Relaxed structures from a DFT study of Ti at the Σ3 (112)[1-10] symmetric tilt grain boundary in fcc Cu

They can include metastable forms and reference structures, such as a clean host or a free molecule. Learned potentials proposed many of the starting structures, and made any amorphous part.

A slab (Cu231Ti, net moment 1 μB), relaxed in r2SCAN with the first 20 atoms held:
232
Lattice="5.0567 6.1932 0 -5.0567 6.1932 0 0 0 54.39" pbc="T T F"
Cu -2.526 3.67 26.237
Cu 0.003 3.67 26.237
Cu 2.531 3.67 26.237
Cu 0.003 9.863 26.237
Cu -3.79 5.796 26.675
Cu -1.262 5.796 26.675
Cu 1.267 5.796 26.675
Cu 3.795 5.796 26.675
Cu -1.262 1.969 27.656
Cu 1.267 1.969 27.656
Cu -1.262 8.162 27.656
Cu 1.267 8.162 27.656
Cu 0.003 0.103 28.703
Cu -1.262 4.193 28.675
Cu 1.267 4.193 28.675
Cu -2.526 6.297 28.703
Cu 0.003 6.297 28.703
Cu 2.531 6.297 28.703
Cu -1.262 10.386 28.675
Cu 1.267 10.386 28.675
Cu -1.275 10.107 6.349
Cu 1.309 3.664 6.441
Cu 1.198 9.859 6.442
Cu -1.275 3.718 6.454
Cu -2.569 5.705 7.079
Cu 0.02 5.705 7.078
Cu 2.499 5.802 7.094
Cu 0.007 11.995 7.095
Ti -1.274 7.876 7.519
Cu -1.274 1.628 7.745
Cu 1.22 1.607 7.77
Cu 1.288 7.8 7.769
Cu 2.509 3.724 8.546
Cu -0.004 9.917 8.546
Cu -2.537 3.673 8.55
Cu -0.015 3.674 8.55
Cu -3.788 5.799 9.28
Cu -1.276 5.789 9.258
Cu 1.236 5.799 9.28
Cu 3.781 5.8 9.26
Cu -0.015 1.656 10.001
Cu 2.523 7.849 10.001
Cu -2.529 7.862 9.961
Cu -0.021 7.862 9.962
Cu -1.275 3.729 10.731
Cu 1.253 3.729 10.723
Cu -1.275 9.93 10.713
Cu 1.255 9.922 10.723
Cu -2.537 5.798 11.457
Cu -0.011 5.797 11.457
Cu 2.518 5.793 11.455
Cu -0.009 11.987 11.455
Cu -1.273 1.66 12.189
Cu 1.256 1.667 12.184
Cu -1.273 7.859 12.17
Cu 1.254 7.86 12.184
Cu -2.539 3.729 12.911
Cu -0.007 3.728 12.911
Cu 2.523 3.728 12.911
Cu -0.012 9.921 12.91
Cu -3.801 5.793 13.646
Cu -1.272 5.793 13.644
Cu 1.256 5.793 13.646
Cu 3.785 5.79 13.649
Cu -0.008 1.662 14.375
Cu -2.533 7.856 14.37
Cu -0.008 7.856 14.37
Cu 2.524 7.856 14.374
Cu -1.27 3.725 15.099
Cu 1.259 3.726 15.101
Cu -1.27 9.918 15.105
Cu 1.258 9.919 15.101
Cu -2.532 5.788 15.834
Cu -0.007 5.788 15.835
Cu 2.522 5.789 15.834
Cu -0.004 11.982 15.834
Cu -1.269 1.659 16.564
Cu 1.26 1.659 16.558
Cu -1.269 7.852 16.561
Cu 1.259 7.852 16.558
Cu -2.532 3.722 17.295
Cu -0.005 3.722 17.295
Cu 2.523 3.722 17.297
Cu -0.004 9.915 17.296
Cu -3.796 5.783 18.024
Cu -1.267 5.784 18.026
Cu 1.261 5.784 18.024
Cu 3.789 5.784 18.022
Cu -0.001 1.656 18.746
Cu -2.531 7.849 18.745
Cu 2.525 7.85 18.746
Cu -0.002 7.85 18.745
Cu -1.266 3.72 19.495
Cu 1.262 3.719 19.495
Cu -1.266 9.913 19.494
Cu 1.263 9.913 19.495
Cu -2.53 5.781 20.211
Cu 0 5.781 20.211
Cu 2.528 5.781 20.21
Cu -0.002 11.974 20.211
Cu -1.265 1.654 20.928
Cu 1.264 1.654 20.93
Cu -1.264 7.847 20.927
Cu 1.264 7.847 20.93
Cu -2.528 3.715 21.703
Cu 0 3.716 21.703
Cu 2.528 3.715 21.702
Cu 0 9.909 21.702
Cu -3.792 5.773 22.392
Cu -1.263 5.773 22.391
Cu 1.265 5.773 22.392
Cu 3.793 5.773 22.392
Cu 0.002 1.651 23.104
Cu -2.526 7.844 23.104
Cu 0.001 7.844 23.104
Cu 2.53 7.844 23.104
Cu -1.262 3.71 23.932
Cu 1.266 3.71 23.931
Cu -1.262 9.904 23.931
Cu 1.266 9.903 23.931
Cu -2.526 5.762 24.555
Cu 0.003 5.762 24.555
Cu 2.531 5.762 24.556
Cu 0.003 11.956 24.556
Cu -1.26 1.648 25.265
Cu 1.268 1.648 25.266
Cu -1.26 7.841 25.267
Cu 1.268 7.841 25.266
Cu 0.004 2.363 29.819
Cu -2.525 8.556 29.82
Cu 0.004 8.556 29.82
Cu 2.532 8.556 29.82
Cu -3.788 6.605 30.742
Cu -1.26 6.604 30.742
Cu 1.268 6.604 30.742
Cu 3.797 6.604 30.742
Cu -2.523 4.52 31.043
Cu 0.005 4.52 31.043
Cu 2.534 4.52 31.043
Cu 0.005 10.714 31.043
Cu -1.259 2.55 32.006
Cu 1.269 2.55 32.007
Cu -1.259 8.743 32.006
Cu 1.269 8.744 32.006
Cu 0.004 0.494 32.82
Cu -2.524 6.687 32.82
Cu 0.004 6.687 32.82
Cu 2.532 6.687 32.82
Cu -1.261 4.624 33.361
Cu 1.267 4.624 33.36
Cu -1.261 10.817 33.361
Cu 1.267 10.817 33.36
Cu 0.003 2.586 34.195
Cu -2.526 8.779 34.195
Cu 0.003 8.779 34.194
Cu 2.531 8.78 34.195
Cu -3.791 6.708 34.951
Cu -1.262 6.708 34.951
Cu 1.266 6.708 34.951
Cu 3.794 6.708 34.951
Cu -2.528 4.647 35.604
Cu 0.001 4.647 35.604
Cu 2.529 4.647 35.604
Cu 0.001 10.84 35.604
Cu -1.264 2.592 36.381
Cu 1.264 2.592 36.381
Cu -1.264 8.785 36.381
Cu 1.264 8.785 36.381
Cu -0.001 0.524 37.118
Cu -2.53 6.717 37.118
Cu -0.001 6.717 37.118
Cu 2.527 6.717 37.118
Cu -3.795 4.656 37.817
Cu -1.266 4.656 37.817
Cu 1.262 4.656 37.817
Cu 3.79 4.656 37.817
Cu -0.002 2.595 38.567
Cu -2.53 8.789 38.567
Cu -0.002 8.789 38.567
Cu 2.526 8.789 38.567
Cu -3.796 6.724 39.3
Cu -1.267 6.723 39.299
Cu 1.261 6.723 39.3
Cu 3.79 6.723 39.3
Cu -2.533 4.661 40.017
Cu -0.004 4.661 40.017
Cu 2.524 4.661 40.017
Cu -0.004 10.854 40.017
Cu -1.269 2.6 40.753
Cu 1.259 2.6 40.753
Cu -1.269 8.793 40.753
Cu 1.259 8.793 40.753
Cu -0.006 0.534 41.484
Cu -2.534 6.728 41.484
Cu -0.006 6.728 41.484
Cu 2.522 6.728 41.484
Cu -3.799 4.665 42.214
Cu -1.27 4.665 42.214
Cu 1.258 4.665 42.214
Cu 3.787 4.665 42.214
Cu -0.006 2.603 42.942
Cu -2.535 8.796 42.942
Cu -0.006 8.796 42.942
Cu 2.522 8.796 42.942
Cu -3.8 6.732 43.672
Cu -1.272 6.732 43.672
Cu 1.257 6.731 43.672
Cu 3.785 6.732 43.672
Cu -2.537 4.663 44.409
Cu -0.009 4.663 44.409
Cu 2.52 4.663 44.409
Cu -0.009 10.856 44.409
Cu -1.274 2.607 45.128
Cu 1.255 2.607 45.128
Cu -1.274 8.8 45.128
Cu 1.255 8.8 45.128
Cu -0.01 0.507 45.841
Cu -2.538 6.7 45.841
Cu -0.01 6.7 45.841
Cu 2.519 6.7 45.841
Cu -1.274 4.648 46.64
Cu 1.254 4.649 46.64
Cu 3.783 4.649 46.64
Cu 1.254 10.842 46.64
Cu -0.009 2.605 47.295
Cu -2.538 8.798 47.295
Cu -0.009 8.798 47.295
Cu 2.519 8.798 47.295
Cu -3.802 6.772 47.924
Cu -1.273 6.772 47.924
Cu 1.255 6.772 47.924
Cu 3.784 6.772 47.924
